Relaxed point defects in NiPt2P6 (Pbca)

Each is one defect in a periodic cell, named by the atoms that it adds and removes. Nearby atoms may have rearranged, and its site needn't be the most stable one. Unless it was free, the lattice is the bulk crystal's, which may come from another functional.

Pt in place of one P atom (Ni32P191Pt65, charge -1), loosely relaxed in r2SCAN:
288
Lattice="0 0 11.3389 0 -11.2965 5.6695 33.8048 0 0" pbc="T T T"
Ni 1.449 -0.236 0.937
P 33.063 -0.691 1.035
P 21.684 -0.615 1.13
P 27.439 -0.61 1.131
Pt 7.016 -0.011 1.08
Pt 12.766 0 1.077
P 4.781 -0.642 1.692
P 10.527 -0.622 1.701
P 0.778 -3.544 1.782
Pt 21.04 -2.816 1.758
Pt 26.793 -2.814 1.756
Ni 32.429 -2.827 1.781
P 16.122 -0.69 1.775
Ni 18.279 -0.009 1.779
P 18.805 -2.167 2.418
P 24.555 -2.198 2.377
P 30.326 -2.205 2.369
P 1.897 -0.643 3.197
P 1.898 -6.304 3.26
P 7.644 -6.276 3.297
P 13.412 -6.255 3.302
P 14.999 -3.482 3.252
P 3.481 -3.433 3.29
P 9.251 -3.449 3.292
P 7.644 -0.624 3.295
P 13.412 -0.607 3.3
P 33.03 -7.772 3.9
Pt 4.133 -5.657 3.911
Pt 9.884 -5.655 3.918
Ni 15.525 -5.64 3.893
P 17.681 -4.958 3.896
Ni 1.373 -2.807 3.883
Pt 7.017 -2.833 3.916
Pt 12.766 -2.832 3.911
P 33.031 -2.11 3.895
Pt 4.128 -0.006 3.899
Pt 9.885 -0.007 3.915
P 21.683 -7.852 3.967
P 27.438 -7.845 3.97
P 23.276 -5.026 3.968
P 29.029 -5.02 3.972
P 21.684 -2.204 3.967
P 27.439 -2.195 3.968
P 4.764 -7.866 4.54
P 10.523 -7.86 4.539
P 6.367 -5.035 4.54
P 12.119 -5.033 4.54
P 4.773 -2.208 4.528
P 10.527 -2.211 4.538
Ni 18.278 -8.459 4.616
Pt 23.917 -8.466 4.592
Pt 29.675 -8.461 4.599
P 16.118 -7.79 4.619
Pt 21.037 -5.649 4.591
Pt 26.793 -5.638 4.59
Ni 32.429 -5.619 4.616
P 0.78 -4.949 4.607
Ni 18.279 -2.811 4.615
Pt 23.918 -2.818 4.59
Pt 29.674 -2.814 4.592
P 16.118 -2.142 4.618
Pt 21.037 -0.001 4.591
P 20.392 -9.072 5.203
P 26.16 -9.077 5.212
P 18.806 -6.304 5.243
P 24.557 -6.257 5.21
P 30.322 -6.237 5.208
P 31.908 -3.461 5.242
P 20.392 -3.424 5.203
P 26.159 -3.428 5.21
P 18.807 -0.655 5.243
P 24.557 -0.609 5.212
P 30.325 -0.59 5.207
P 31.915 -9.119 5.253
P 3.483 -10.749 6.113
P 9.248 -10.687 6.127
P 14.997 -10.641 6.096
P 7.638 -7.871 6.134
P 13.411 -7.874 6.136
P 1.858 -7.805 6.079
P 3.473 -5.048 6.13
P 9.244 -5.04 6.131
P 14.996 -4.993 6.097
P 1.899 -2.151 6.083
P 7.644 -2.218 6.13
P 13.412 -2.225 6.136
P 17.684 -9.155 6.722
Pt 4.109 -8.489 6.746
Pt 9.885 -8.479 6.75
Ni 15.524 -8.486 6.725
P 33.015 -6.297 6.727
Pt 7.006 -5.66 6.749
Ni 1.365 -5.632 6.716
Pt 12.765 -5.649 6.748
P 17.685 -3.507 6.721
Pt 4.133 -2.826 6.735
Pt 9.886 -2.831 6.749
Ni 15.525 -2.838 6.725
P 33.029 -0.673 6.718
Ni 1.371 -0.005 6.714
Pt 7.011 -0.007 6.749
Pt 12.765 0 6.746
P 23.277 -9.086 6.802
P 29.039 -9.077 6.807
P 21.684 -6.263 6.8
P 27.437 -6.258 6.802
P 23.278 -3.437 6.802
P 29.031 -3.426 6.802
P 21.683 -0.615 6.8
P 27.436 -0.611 6.801
Pt 23.918 -11.289 7.425
Pt 29.675 -11.282 7.426
Pt 0.897 -9.285 7.418
P 6.358 -9.107 7.375
P 12.119 -9.093 7.371
Pt 21.037 -8.464 7.427
Pt 26.793 -8.462 7.428
P 4.76 -6.277 7.364
P 10.525 -6.271 7.372
P 16.121 -6.338 7.445
Ni 18.278 -5.657 7.448
Pt 23.919 -5.642 7.424
Pt 29.668 -5.628 7.434
P 0.773 -3.496 7.425
P 6.365 -3.451 7.371
P 12.12 -3.445 7.372
Pt 21.039 -2.817 7.427
Pt 26.792 -2.814 7.426
Ni 32.426 -2.81 7.447
P 16.122 -0.69 7.444
P 4.769 -0.621 7.357
P 10.526 -0.623 7.37
Ni 18.279 -0.009 7.448
Ni 32.389 -8.418 7.463
P 20.392 -10.689 8.038
P 26.161 -10.67 8.046
P 24.554 -7.848 8.048
P 20.391 -5.041 8.038
P 26.159 -5.021 8.047
P 24.555 -2.199 8.047
P 30.32 -2.202 8.042
P 31.93 -10.621 8.065
P 18.804 -7.815 8.088
P 30.31 -7.841 8.058
P 31.905 -4.964 8.091
P 18.805 -2.167 8.088
P 14.997 -9.129 8.922
P 1.908 -6.28 8.948
P 14.999 -3.482 8.921
P 1.88 -0.648 8.925
P 3.434 -9.078 8.972
P 9.246 -9.099 8.961
P 7.643 -6.276 8.962
P 13.412 -6.256 8.971
P 9.251 -3.45 8.962
P 3.484 -3.436 8.955
P 7.645 -0.626 8.962
P 13.412 -0.607 8.97
Ni 1.375 -2.845 9.544
Ni 15.525 -11.288 9.561
P 23.277 -10.675 9.639
P 29.035 -10.67 9.638
P 17.681 -10.606 9.565
Pt 7.008 -8.484 9.585
Pt 12.762 -8.48 9.58
P 21.683 -7.852 9.636
P 27.434 -7.844 9.642
P 33.04 -7.746 9.575
Pt 4.14 -5.655 9.579
Pt 9.886 -5.656 9.585
Ni 15.525 -5.64 9.562
P 17.681 -4.958 9.565
P 23.276 -5.026 9.637
P 29.03 -5.018 9.644
Pt 7.016 -2.835 9.583
Pt 12.765 -2.832 9.58
P 21.683 -2.204 9.637
P 27.437 -2.195 9.638
P 33.036 -2.122 9.56
Pt 4.14 -0.012 9.568
Pt 9.886 -0.007 9.583
Ni 1.375 -8.356 9.671
P 6.36 -10.685 10.206
P 12.119 -10.682 10.208
P 0.787 -10.577 10.225
P 4.765 -7.864 10.2
P 10.523 -7.861 10.207
P 6.373 -5.037 10.21
P 12.12 -5.034 10.209
P 4.776 -2.219 10.199
P 10.527 -2.211 10.207
Pt 26.793 -11.287 10.259
Ni 32.431 -11.269 10.276
Ni 18.278 -8.459 10.285
Pt 23.916 -8.466 10.261
Pt 29.665 -8.462 10.271
P 16.118 -7.79 10.288
Pt 21.037 -5.648 10.26
Pt 26.792 -5.638 10.261
Ni 32.426 -5.617 10.295
P 0.786 -4.943 10.295
Ni 18.279 -2.811 10.284
Pt 23.917 -2.818 10.259
Pt 29.672 -2.811 10.263
P 16.118 -2.142 10.287
Pt 21.037 -0.001 10.261
P 20.392 -9.072 10.872
P 26.156 -9.079 10.882
P 31.905 -9.115 10.905
P 18.806 -6.304 10.913
P 24.555 -6.257 10.88
P 30.321 -6.239 10.88
P 31.907 -3.457 10.918
P 20.392 -3.423 10.873
P 26.158 -3.428 10.88
P 18.807 -0.655 10.913
P 24.556 -0.609 10.881
P 30.323 -0.59 10.875
P 1.927 -2.287 11.722
P 3.475 -10.698 11.792
P 9.246 -10.688 11.797
P 14.996 -10.641 11.766
P 7.641 -7.869 11.8
P 13.411 -7.874 11.805
P 1.891 -7.796 11.803
P 3.491 -5.072 11.807
P 9.251 -5.04 11.799
P 14.996 -4.993 11.766
P 7.65 -2.221 11.799
P 13.413 -2.225 11.805
P 17.684 -9.155 12.392
Pt 4.131 -8.48 12.414
Pt 9.885 -8.481 12.418
Ni 15.524 -8.486 12.395
P 33.021 -6.325 12.401
Ni 1.374 -5.666 12.415
Pt 7.02 -5.658 12.422
Pt 12.766 -5.65 12.417
P 17.685 -3.507 12.391
Pt 4.148 -2.864 12.406
Pt 9.89 -2.83 12.418
Ni 15.526 -2.837 12.394
P 23.276 -9.085 12.472
P 29.028 -9.079 12.476
P 21.683 -6.262 12.469
P 27.435 -6.259 12.472
P 23.278 -3.437 12.471
P 29.032 -3.429 12.472
P 6.363 -9.101 13.044
P 12.119 -9.093 13.041
P 4.784 -6.28 13.043
P 10.527 -6.273 13.043
P 6.38 -3.455 13.044
P 12.122 -3.445 13.042
Pt 23.917 -11.289 13.095
Pt 29.668 -11.281 13.1
P 0.77 -9.166 13.1
Pt 21.037 -8.464 13.096
Pt 26.79 -8.463 13.097
Ni 32.424 -8.474 13.117
P 16.122 -6.338 13.114
Ni 18.278 -5.657 13.117
Pt 23.917 -5.641 13.094
Pt 29.667 -5.633 13.102
P 20.391 -10.689 13.708
P 26.157 -10.671 13.716
P 30.32 -7.857 13.714
P 24.553 -7.847 13.718
P 20.391 -5.041 13.707
P 26.158 -5.022 13.716
P 31.905 -10.629 13.753
P 18.804 -7.815 13.757
P 31.903 -4.983 13.759
P 3.474 -9.086 14.637
P 9.247 -9.098 14.631
P 14.998 -9.129 14.591
Ni 15.525 -11.288 15.23
P 17.681 -10.606 15.234
Ni 1.366 -8.453 15.211
Pt 12.762 -8.479 15.25
P 23.276 -10.674 15.308
P 29.029 -10.668 15.312
Pt 7.01 -8.484 15.258
Pt 26.791 -11.286 15.929
Ni 32.426 -11.275 15.95
P 6.369 -10.687 15.877
P 12.12 -10.682 15.877
P 0.776 -10.598 15.99

P in place of one Ni atom (Ni31P193Pt64, charge +1), relaxed in r2SCAN:
288
Lattice="0 0 11.3389 0 -11.2965 5.6695 33.8048 0 0" pbc="T T T"
P 1.403 -0.038 1.022
P 32.932 -0.711 1.057
P 21.676 -0.616 1.135
P 27.421 -0.615 1.135
Pt 7.023 -0.003 1.082
P 4.792 -0.63 1.708
P 10.538 -0.62 1.709
Pt 21.035 -2.818 1.763
Pt 26.784 -2.82 1.758
Ni 32.417 -2.833 1.779
P 16.123 -0.69 1.779
Ni 18.278 -0.008 1.784
P 18.803 -2.167 2.424
P 24.544 -2.202 2.38
P 30.302 -2.219 2.37
P 1.904 -6.295 3.242
P 7.658 -6.27 3.296
P 13.418 -6.254 3.303
P 15.002 -3.48 3.256
P 3.496 -3.437 3.298
P 9.261 -3.445 3.297
P 1.917 -0.698 3.338
P 7.657 -0.621 3.295
P 13.417 -0.606 3.302
Pt 4.142 -5.653 3.908
Pt 9.892 -5.651 3.921
Ni 15.526 -5.639 3.897
P 17.681 -4.958 3.901
Ni 1.375 -2.824 3.893
Pt 7.022 -2.827 3.918
Pt 12.769 -2.828 3.914
P 33.016 -2.138 3.902
Pt 4.145 -0.004 3.917
Pt 9.892 -0.003 3.921
P 21.676 -7.853 3.971
P 27.423 -7.851 3.968
P 23.267 -5.027 3.969
P 29.014 -5.027 3.966
P 21.676 -2.205 3.971
P 27.424 -2.203 3.97
P 4.785 -7.854 4.537
P 10.536 -7.854 4.544
P 6.38 -5.032 4.541
P 12.128 -5.03 4.543
P 4.788 -2.21 4.539
P 10.537 -2.206 4.543
Ni 18.277 -8.459 4.62
Pt 23.909 -8.47 4.593
Pt 29.662 -8.471 4.59
P 16.119 -7.788 4.623
Pt 21.033 -5.649 4.596
Pt 26.783 -5.644 4.591
Ni 32.42 -5.631 4.61
P 0.775 -4.962 4.617
Ni 18.277 -2.811 4.62
Pt 23.909 -2.821 4.593
Pt 29.663 -2.826 4.592
P 16.119 -2.139 4.622
Pt 21.033 -0.001 4.597
P 20.388 -9.074 5.208
P 26.145 -9.084 5.212
P 31.889 -9.114 5.239
P 18.804 -6.304 5.249
P 24.545 -6.26 5.212
P 30.304 -6.245 5.202
P 31.89 -3.483 5.246
P 20.388 -3.426 5.209
P 26.145 -3.436 5.213
P 18.804 -0.656 5.249
P 24.545 -0.612 5.214
P 30.306 -0.6 5.206
P 3.57 -10.676 6.124
P 9.261 -10.683 6.134
P 15 -10.64 6.1
P 7.66 -7.858 6.13
P 13.418 -7.87 6.138
P 1.904 -7.803 6.091
P 3.49 -5.047 6.132
P 9.26 -5.035 6.134
P 15 -4.991 6.101
P 1.907 -2.169 6.093
P 7.659 -2.212 6.131
P 13.417 -2.221 6.138
Pt 12.77 -11.294 6.75
P 17.685 -9.155 6.728
Ni 15.527 -8.484 6.729
P 33.011 -6.314 6.718
Ni 1.373 -5.651 6.721
P 17.685 -3.506 6.727
Pt 4.141 -2.824 6.745
Ni 15.526 -2.836 6.729
P 33.019 -0.685 6.718
Ni 1.377 -0.011 6.706
P 23.267 -9.089 6.804
P 29.014 -9.086 6.799
Pt 4.143 -8.464 6.751
Pt 9.894 -8.474 6.755
P 21.676 -6.264 6.803
P 27.42 -6.264 6.801
Pt 7.021 -5.652 6.752
Pt 12.77 -5.647 6.75
P 23.268 -3.441 6.804
P 29.015 -3.438 6.799
Pt 9.895 -2.826 6.754
P 21.677 -0.616 6.804
P 27.425 -0.615 6.803
Pt 7.02 -0.003 6.753
Pt 23.91 -11.292 7.428
Pt 29.655 -11.288 7.43
P 6.384 -9.087 7.375
P 12.128 -9.09 7.376
Pt 21.033 -8.465 7.431
Pt 26.781 -8.468 7.426
Ni 32.412 -8.454 7.442
P 4.786 -6.263 7.37
P 10.537 -6.268 7.378
P 16.123 -6.337 7.449
Pt 23.91 -5.644 7.426
Pt 29.655 -5.639 7.427
P 0.772 -3.52 7.431
P 6.38 -3.445 7.373
P 12.129 -3.442 7.376
Pt 21.035 -2.818 7.432
Pt 26.784 -2.82 7.426
Ni 32.422 -2.838 7.444
P 16.123 -0.689 7.449
P 4.785 -0.619 7.369
P 10.537 -0.62 7.377
P 0.759 -9.05 7.481
Ni 18.277 -5.655 7.453
Ni 18.278 -0.008 7.453
P 20.387 -10.689 8.044
P 24.543 -7.851 8.049
P 30.299 -7.857 8.037
P 20.387 -5.041 8.043
P 26.145 -5.025 8.048
P 24.545 -2.202 8.049
P 30.308 -2.218 8.039
P 26.145 -10.673 8.05
P 31.896 -10.632 8.105
P 18.802 -7.814 8.093
P 31.887 -4.989 8.087
P 18.803 -2.167 8.093
P 15.001 -9.128 8.925
P 1.906 -6.296 8.921
P 15.002 -3.48 8.925
P 1.892 -0.658 8.894
P 3.489 -9.072 8.978
P 9.261 -9.093 8.967
P 7.659 -6.27 8.964
P 13.418 -6.254 8.972
P 3.489 -3.437 8.961
P 9.262 -3.445 8.966
P 7.659 -0.624 8.962
P 13.417 -0.606 8.972
Ni 1.37 -2.831 9.537
Ni 15.526 -11.287 9.566
P 23.267 -10.676 9.64
P 29.014 -10.677 9.638
P 17.681 -10.606 9.57
Pt 7.021 -8.474 9.588
Pt 12.768 -8.477 9.584
Ni 1.378 -8.439 9.572
P 21.676 -7.852 9.64
P 27.422 -7.851 9.638
P 33.013 -7.772 9.566
Pt 4.145 -5.654 9.577
Pt 9.893 -5.651 9.59
Ni 15.527 -5.639 9.566
P 17.682 -4.958 9.57
P 23.267 -5.027 9.639
P 29.014 -5.028 9.637
Pt 7.022 -2.828 9.584
Pt 12.77 -2.828 9.584
P 21.676 -2.205 9.641
P 27.425 -2.203 9.639
P 33.015 -2.145 9.556
Pt 4.135 -0.012 9.577
Pt 9.891 -0.004 9.589
P 6.382 -10.679 10.212
P 12.127 -10.679 10.212
P 4.789 -7.853 10.211
P 10.536 -7.854 10.214
P 6.382 -5.033 10.21
P 12.128 -5.031 10.212
P 4.789 -2.216 10.197
P 10.537 -2.206 10.213
Pt 26.783 -11.292 10.262
Ni 32.42 -11.283 10.288
P 0.771 -10.602 10.275
Ni 18.277 -8.459 10.29
Pt 23.908 -8.469 10.263
Pt 29.66 -8.474 10.259
P 16.119 -7.789 10.292
Pt 21.033 -5.649 10.265
Pt 26.783 -5.643 10.26
Ni 32.42 -5.637 10.282
P 0.772 -4.968 10.277
Ni 18.277 -2.811 10.29
Pt 23.91 -2.821 10.262
Pt 29.663 -2.826 10.262
P 16.119 -2.139 10.291
Pt 21.033 -0.002 10.266
P 20.388 -9.074 10.878
P 26.145 -9.084 10.882
P 31.888 -9.128 10.915
P 18.805 -6.304 10.918
P 24.545 -6.26 10.881
P 30.305 -6.25 10.872
P 31.89 -3.487 10.912
P 20.388 -3.425 10.878
P 26.145 -3.436 10.882
P 18.804 -0.655 10.919
P 24.546 -0.612 10.884
P 30.307 -0.603 10.877
P 1.939 -2.267 11.699
P 3.491 -10.693 11.807
P 9.26 -10.683 11.803
P 15 -10.64 11.769
P 7.659 -7.86 11.802
P 13.418 -7.87 11.808
P 1.907 -7.804 11.76
P 3.499 -5.059 11.802
P 9.26 -5.036 11.804
P 15 -4.991 11.771
P 7.66 -2.213 11.8
P 13.418 -2.221 11.807
Pt 12.77 -11.294 12.419
P 17.686 -9.155 12.397
Pt 4.14 -8.47 12.414
Pt 9.893 -8.474 12.425
Ni 15.527 -8.484 12.399
P 33.019 -6.33 12.385
Ni 1.376 -5.656 12.386
Pt 7.021 -5.653 12.422
Pt 12.77 -5.647 12.42
P 17.685 -3.506 12.397
Pt 4.147 -2.836 12.411
Pt 9.895 -2.826 12.423
Ni 15.527 -2.836 12.398
P 23.268 -9.089 12.473
P 29.016 -9.088 12.469
P 21.677 -6.264 12.473
P 27.422 -6.264 12.47
P 23.268 -3.441 12.473
P 29.014 -3.442 12.468
P 6.378 -9.092 13.043
P 12.128 -9.09 13.045
P 4.789 -6.272 13.042
P 10.537 -6.269 13.048
P 6.384 -3.447 13.045
P 12.129 -3.443 13.045
Pt 23.911 -11.292 13.097
Pt 29.664 -11.29 13.101
P 0.775 -9.159 13.093
Pt 21.033 -8.465 13.101
Pt 26.783 -8.468 13.095
Ni 32.423 -8.48 13.115
P 16.123 -6.337 13.119
Ni 18.278 -5.656 13.122
Pt 23.91 -5.644 13.095
Pt 29.66 -5.642 13.096
P 0.778 -3.514 13.098
P 20.388 -10.689 13.714
P 26.148 -10.674 13.719
P 24.544 -7.851 13.719
P 30.307 -7.865 13.706
P 20.387 -5.041 13.713
P 26.146 -5.026 13.717
P 31.902 -10.638 13.754
P 18.803 -7.814 13.763
P 31.892 -4.994 13.753
P 3.489 -9.075 14.633
P 9.26 -9.093 14.636
P 15.001 -9.128 14.595
Ni 15.526 -11.287 15.235
P 17.681 -10.606 15.24
Ni 1.372 -8.458 15.206
P 33.018 -7.776 15.225
P 23.268 -10.676 15.31
P 29.02 -10.676 15.307
Pt 7.019 -8.475 15.256
Pt 12.768 -8.476 15.253
Pt 26.786 -11.293 15.932
Ni 32.426 -11.283 15.947
P 6.383 -10.682 15.874
P 12.127 -10.679 15.881
P 0.757 -10.591 15.857

P in place of one Pt atom (Ni32P193Pt63, charge +1), relaxed in r2SCAN:
288
Lattice="0 0 11.3389 0 -11.2965 5.6695 33.8048 0 0" pbc="T T T"
P 33.013 -0.682 1.054
P 21.683 -0.618 1.128
P 27.431 -0.619 1.129
Ni 1.375 -0.006 1.057
Pt 7.02 -0.004 1.076
P 4.778 -0.601 1.69
P 10.537 -0.623 1.705
P 0.774 -3.51 1.774
Pt 21.041 -2.819 1.757
Pt 26.791 -2.823 1.754
Ni 32.426 -2.831 1.777
P 16.125 -0.691 1.775
Ni 18.28 -0.009 1.779
P 18.808 -2.168 2.419
P 24.552 -2.205 2.375
P 30.312 -2.218 2.367
P 1.895 -6.296 3.249
P 7.652 -6.269 3.291
P 13.416 -6.255 3.3
P 15.002 -3.48 3.252
P 3.485 -3.426 3.298
P 9.258 -3.444 3.294
P 1.893 -0.661 3.256
P 7.656 -0.622 3.292
P 13.417 -0.607 3.299
Pt 4.133 -5.656 3.919
Pt 9.886 -5.652 3.92
Ni 15.526 -5.64 3.893
P 17.684 -4.959 3.896
Ni 1.374 -2.817 3.893
Pt 7.018 -2.824 3.915
Pt 12.768 -2.83 3.911
P 33.019 -2.137 3.895
Pt 4.142 0 3.902
Pt 9.89 -0.005 3.917
P 21.683 -7.855 3.965
P 27.43 -7.853 3.965
P 23.274 -5.029 3.965
P 29.022 -5.029 3.964
P 21.683 -2.207 3.966
P 27.431 -2.205 3.966
P 10.53 -7.855 4.543
P 4.797 -7.847 4.533
P 6.378 -5.027 4.537
P 12.124 -5.032 4.539
P 4.784 -2.207 4.54
P 10.536 -2.207 4.54
Ni 18.28 -8.46 4.616
Pt 23.915 -8.471 4.589
Pt 29.668 -8.475 4.588
P 16.121 -7.789 4.618
Pt 21.038 -5.651 4.59
Pt 26.791 -5.646 4.587
Ni 32.425 -5.636 4.612
P 0.774 -4.962 4.618
Ni 18.28 -2.812 4.615
Pt 23.916 -2.823 4.588
Pt 29.669 -2.827 4.589
P 16.122 -2.141 4.617
Pt 21.038 -0.004 4.59
P 20.393 -9.076 5.203
P 26.152 -9.086 5.208
P 31.894 -9.131 5.24
P 18.809 -6.305 5.244
P 24.553 -6.262 5.208
P 30.311 -6.251 5.201
P 31.895 -3.482 5.244
P 20.393 -3.427 5.203
P 26.152 -3.438 5.209
P 18.809 -0.656 5.244
P 24.552 -0.614 5.209
P 30.312 -0.603 5.203
P 3.467 -10.702 6.119
P 9.26 -10.689 6.131
P 15.001 -10.641 6.096
P 7.645 -7.868 6.134
P 13.417 -7.87 6.133
P 1.884 -7.792 6.074
P 3.48 -5.066 6.144
P 9.254 -5.037 6.133
P 14.999 -4.993 6.097
P 1.904 -2.171 6.099
P 7.656 -2.215 6.129
P 13.417 -2.222 6.134
Pt 12.768 -11.295 6.746
P 17.688 -9.156 6.723
P 4.142 -8.456 6.748
Ni 15.526 -8.485 6.725
P 33.011 -6.326 6.72
Ni 1.367 -5.66 6.729
Pt 7.011 -5.659 6.748
Pt 12.767 -5.648 6.747
P 17.688 -3.507 6.722
Pt 4.139 -2.827 6.748
Ni 15.527 -2.837 6.724
P 33.018 -0.681 6.723
Ni 1.377 -0.01 6.725
Pt 12.768 0.001 6.747
P 23.274 -9.091 6.799
P 29.022 -9.092 6.795
Pt 9.89 -8.477 6.754
P 21.683 -6.266 6.798
P 27.43 -6.267 6.798
P 23.275 -3.443 6.799
P 29.022 -3.443 6.796
Pt 9.892 -2.828 6.75
P 21.683 -0.618 6.798
P 27.429 -0.619 6.799
Pt 7.015 -0.008 6.751
Pt 23.917 -11.295 7.423
Pt 29.668 -11.292 7.425
P 0.802 -9.156 7.429
P 6.39 -9.108 7.388
P 12.127 -9.091 7.371
Pt 21.038 -8.467 7.426
Pt 26.791 -8.472 7.422
Ni 32.434 -8.478 7.444
P 4.791 -6.256 7.383
P 10.532 -6.27 7.377
P 16.125 -6.338 7.444
Ni 18.28 -5.657 7.448
Pt 23.918 -5.648 7.422
Pt 29.668 -5.645 7.425
P 0.77 -3.51 7.445
P 6.378 -3.445 7.373
P 12.127 -3.443 7.371
Pt 21.04 -2.819 7.426
Pt 26.79 -2.824 7.423
Ni 32.424 -2.831 7.448
P 16.125 -0.691 7.444
P 4.78 -0.627 7.368
P 10.535 -0.622 7.373
Ni 18.28 -0.009 7.448
P 20.393 -10.691 8.038
P 26.154 -10.677 8.045
P 24.552 -7.854 8.045
P 30.313 -7.869 8.034
P 20.392 -5.043 8.037
P 26.154 -5.029 8.045
P 24.551 -2.205 8.045
P 30.31 -2.218 8.037
P 31.902 -10.635 8.09
P 18.807 -7.816 8.088
P 31.897 -4.987 8.088
P 18.808 -2.168 8.088
P 15.001 -9.128 8.921
P 1.893 -6.297 8.925
P 15.002 -3.48 8.921
P 1.905 -0.658 8.918
P 3.463 -9.082 8.985
P 9.258 -9.093 8.969
P 7.653 -6.266 8.969
P 13.417 -6.255 8.969
P 3.485 -3.429 8.973
P 9.259 -3.445 8.964
P 7.658 -0.627 8.959
P 13.418 -0.607 8.969
Ni 15.527 -11.288 9.561
P 23.274 -10.678 9.635
P 29.023 -10.679 9.634
P 17.684 -10.607 9.565
Ni 1.373 -8.457 9.563
Pt 7.013 -8.473 9.587
Pt 12.765 -8.477 9.58
P 21.683 -7.855 9.635
P 27.432 -7.853 9.634
P 33.022 -7.783 9.57
Pt 4.13 -5.653 9.584
Pt 9.888 -5.652 9.59
Ni 15.526 -5.64 9.562
P 17.684 -4.959 9.566
P 23.274 -5.03 9.634
P 29.023 -5.03 9.634
Ni 1.372 -2.813 9.56
Pt 7.021 -2.828 9.586
Pt 12.768 -2.83 9.58
P 21.683 -2.207 9.635
P 27.43 -2.205 9.635
P 33.018 -2.135 9.561
Pt 4.148 -0.004 9.577
Pt 9.89 -0.005 9.585
P 6.377 -10.685 10.211
P 12.127 -10.681 10.208
P 4.771 -7.858 10.199
P 10.534 -7.854 10.212
P 6.371 -5.028 10.212
P 12.125 -5.032 10.209
P 4.783 -2.208 10.204
P 10.536 -2.207 10.21
Pt 26.79 -11.295 10.257
Ni 32.427 -11.284 10.285
P 0.779 -10.612 10.288
Ni 18.28 -8.46 10.285
Pt 23.916 -8.471 10.258
Pt 29.672 -8.476 10.257
P 16.121 -7.789 10.287
Pt 21.038 -5.652 10.259
Pt 26.791 -5.646 10.257
Ni 32.427 -5.634 10.286
P 0.774 -4.956 10.29
Ni 18.28 -2.812 10.285
Pt 23.916 -2.823 10.257
Pt 29.669 -2.827 10.258
P 16.122 -2.141 10.287
Pt 21.038 -0.004 10.259
P 20.393 -9.076 10.872
P 26.153 -9.086 10.878
P 31.898 -9.131 10.914
P 18.809 -6.305 10.913
P 24.553 -6.262 10.877
P 30.312 -6.25 10.872
P 31.895 -3.48 10.914
P 20.393 -3.427 10.873
P 26.152 -3.438 10.878
P 18.809 -0.656 10.913
P 24.552 -0.614 10.878
P 30.311 -0.603 10.87
P 3.489 -10.694 11.806
P 9.255 -10.686 11.8
P 15 -10.642 11.765
P 7.653 -7.858 11.8
P 13.417 -7.871 11.803
P 1.901 -7.814 11.771
P 3.488 -5.037 11.808
P 9.254 -5.036 11.803
P 14.999 -4.993 11.766
P 1.898 -2.166 11.765
P 7.657 -2.213 11.798
P 13.417 -2.222 11.804
P 17.688 -9.156 12.392
Pt 4.136 -8.47 12.421
Pt 9.889 -8.475 12.42
Ni 15.526 -8.485 12.394
P 33.018 -6.331 12.391
Ni 1.375 -5.654 12.392
Pt 7.012 -5.65 12.419
Pt 12.767 -5.648 12.417
P 17.688 -3.507 12.392
Pt 4.134 -2.817 12.414
Pt 9.892 -2.827 12.42
Ni 15.527 -2.837 12.393
P 23.274 -9.091 12.469
P 29.023 -9.09 12.465
P 21.683 -6.266 12.467
P 27.43 -6.267 12.467
P 23.275 -3.443 12.468
P 29.022 -3.442 12.466
P 6.375 -9.094 13.041
P 12.126 -9.091 13.04
P 4.779 -6.266 13.042
P 10.533 -6.269 13.046
P 6.372 -3.439 13.041
P 12.127 -3.443 13.041
Pt 23.917 -11.295 13.092
Pt 29.666 -11.291 13.095
P 0.774 -9.161 13.112
Pt 21.038 -8.467 13.095
Pt 26.791 -8.471 13.091
Ni 32.428 -8.482 13.116
P 16.124 -6.338 13.114
Ni 18.28 -5.657 13.118
Pt 23.917 -5.648 13.091
Pt 29.667 -5.643 13.095
P 20.393 -10.691 13.707
P 26.153 -10.677 13.714
P 24.552 -7.854 13.715
P 30.313 -7.866 13.705
P 20.392 -5.042 13.707
P 26.154 -5.029 13.714
P 31.896 -10.639 13.756
P 18.807 -7.816 13.758
P 31.898 -4.991 13.757
P 9.258 -9.094 14.631
P 15.001 -9.128 14.591
P 3.493 -9.075 14.661
Ni 15.527 -11.288 15.23
P 17.684 -10.607 15.234
Ni 1.376 -8.464 15.233
Pt 12.765 -8.478 15.249
P 33.02 -7.785 15.232
P 23.274 -10.678 15.305
P 29.021 -10.679 15.303
Pt 7.021 -8.479 15.255
Pt 26.79 -11.295 15.927
P 6.383 -10.684 15.873
P 12.127 -10.681 15.877
P 0.773 -10.619 15.946
Ni 32.425 -11.286 15.951
